Relaxed structures: Fm-3m Au(110) on Pnma Sr3SiO(100)

6 cells of Au(110) on 1 of Sr3SiO(100), with [1-1-1] along [001]; the film is strained by +0.0% and −0.1% in the plane and +0.2% along its normal. The learned potential PET-MAD placed the film on the substrate, for up to three pairs of terminations. DFT then relaxed up to 6 Å on each side of the interface, with the rest of the substrate held and the rest of the film rigid, and the same atoms of each slab alone.

The interface (Au48O14Si14Sr42), relaxed in r2SCAN+rVV10:
118
Lattice="7.1204 0 0 0 10.0566 0 0 0 50.4" pbc="T T F"
Sr 1.285 0.062 7.363
Sr 1.285 4.967 7.362
Sr 3.932 2.515 8.433
O 3.379 0.053 8.654
O 3.379 4.97 8.652
Sr 3.501 7.544 8.679
Si 0.223 7.542 8.795
Si 0.118 2.514 8.91
Sr 5.576 5.193 10.101
Sr 5.574 9.891 10.102
Sr 2.043 0.248 10.716
Sr 2.043 4.779 10.715
Si 3.635 7.543 12.068
O 7.112 0.012 12.211
Sr 6.735 2.515 12.198
O 7.113 5.014 12.21
Sr 0.329 7.543 12.182
Si 3.574 2.515 12.371
Sr 5.162 5.318 13.787
Sr 5.162 9.767 13.787
Sr 1.602 0.29 14.141
Sr 1.602 4.738 14.141
Si 7.096 7.543 15.624
O 3.56 0 15.741
Sr 3.958 2.514 15.697
O 3.56 5.028 15.741
Sr 3.163 7.543 15.785
Si 0.025 2.514 15.858
Sr 5.519 5.318 17.341
Sr 5.519 9.767 17.341
Sr 1.958 0.29 17.695
Sr 1.958 4.738 17.695
Si 3.585 7.543 19.178
O 0 0 19.295
Sr 6.723 2.514 19.25
O 0 5.028 19.295
Sr 0.398 7.543 19.339
Si 3.535 2.514 19.412
Sr 5.162 5.318 20.895
Sr 5.162 9.767 20.895
Sr 1.602 0.29 21.248
Sr 1.602 4.738 21.248
Si 7.096 7.543 22.731
O 3.56 0 22.848
Sr 3.958 2.514 22.804
O 3.56 5.028 22.848
Sr 3.163 7.543 22.893
Si 0.025 2.514 22.965
Sr 5.519 5.318 24.448
Sr 5.519 9.767 24.448
Sr 1.958 0.29 24.802
Sr 1.958 4.738 24.802
Si 3.553 7.544 26.228
Sr 6.842 2.516 26.358
O 0.021 5.041 26.359
Sr 0.332 7.54 26.365
O 0.023 10.045 26.357
Si 3.536 2.511 26.461
Sr 5.062 5.183 27.943
Sr 5.067 9.911 27.94
Sr 1.565 0.101 28.488
Sr 1.558 4.925 28.507
Si 6.746 2.511 29.528
Si 6.886 7.552 29.524
O 3.637 5.041 29.848
O 3.637 10.018 29.845
Sr 3.412 2.503 30.166
Sr 3.225 7.551 30.285
Sr 5.594 4.979 31.495
Sr 5.622 10.02 31.486
Au 0.515 2.467 31.71
Au 0.375 7.462 31.804
Au 2.206 0.701 32.949
Au 2.196 5.743 32.986
Au 4.443 2.435 33.137
Au 4.487 7.462 33.148
Au 1.895 3.268 34.133
Au 1.915 8.302 34.134
Au 6.809 1.473 34.282
Au 6.823 6.477 34.352
Au 4.406 9.89 34.445
Au 4.401 4.854 34.454
Au 6.759 3.988 35.735
Au 6.761 9.036 35.718
Au 1.982 0.657 35.83
Au 4.394 2.332 35.938
Au 1.996 5.678 35.86
Au 4.391 7.366 35.943
Au 1.979 3.154 37.214
Au 1.975 8.197 37.213
Au 6.775 1.474 37.26
Au 4.397 4.829 37.311
Au 6.774 6.509 37.269
Au 4.392 9.86 37.308
Au 2.013 0.634 38.754
Au 4.386 2.31 38.754
Au 6.76 3.986 38.754
Au 2.013 5.662 38.754
Au 4.386 7.338 38.754
Au 6.76 9.015 38.754
Au 6.761 1.472 40.17
Au 2.014 3.148 40.17
Au 4.388 4.824 40.17
Au 6.761 6.5 40.17
Au 2.014 8.176 40.17
Au 4.388 9.852 40.17
Au 2.013 0.629 41.754
Au 4.386 2.305 41.754
Au 6.76 3.981 41.754
Au 2.013 5.657 41.754
Au 4.386 7.333 41.754
Au 6.76 9.009 41.754
Au 6.76 1.466 43.015
Au 2.013 3.142 43.015
Au 4.387 4.818 43.015
Au 6.76 6.494 43.015
Au 2.013 8.17 43.015
Au 4.387 9.846 43.015

The strained slab of Fm-3m Au(110) alone (Au48), relaxed in r2SCAN+rVV10:
48
Lattice="7.1204 0 0 0 10.0566 0 0 0 23.04" pbc="T T F"
Au 1.992 0.659 6.535
Au 4.365 2.335 6.535
Au 6.739 4.011 6.535
Au 1.992 5.687 6.535
Au 4.365 7.363 6.535
Au 6.739 9.04 6.535
Au 6.739 1.497 7.803
Au 1.992 3.173 7.803
Au 4.365 4.849 7.803
Au 6.739 6.525 7.803
Au 1.992 8.201 7.803
Au 4.365 9.878 7.803
Au 1.991 0.66 9.375
Au 4.364 2.336 9.375
Au 6.738 4.012 9.375
Au 1.991 5.688 9.375
Au 4.364 7.364 9.375
Au 6.738 9.04 9.375
Au 6.738 1.499 10.769
Au 1.991 3.175 10.769
Au 4.365 4.851 10.769
Au 6.738 6.527 10.769
Au 1.991 8.203 10.769
Au 4.365 9.879 10.769
Au 1.991 0.661 12.264
Au 4.364 2.337 12.264
Au 6.738 4.013 12.264
Au 1.991 5.689 12.264
Au 4.364 7.365 12.264
Au 6.738 9.041 12.264
Au 6.739 1.499 13.681
Au 1.992 3.175 13.681
Au 4.366 4.851 13.681
Au 6.739 6.527 13.681
Au 1.992 8.203 13.681
Au 4.366 9.879 13.681
Au 1.991 0.655 15.265
Au 4.364 2.332 15.265
Au 6.738 4.008 15.265
Au 1.991 5.684 15.265
Au 4.364 7.36 15.265
Au 6.738 9.036 15.265
Au 6.738 1.492 16.526
Au 1.991 3.168 16.526
Au 4.365 4.845 16.526
Au 6.738 6.521 16.526
Au 1.991 8.197 16.526
Au 4.365 9.873 16.526
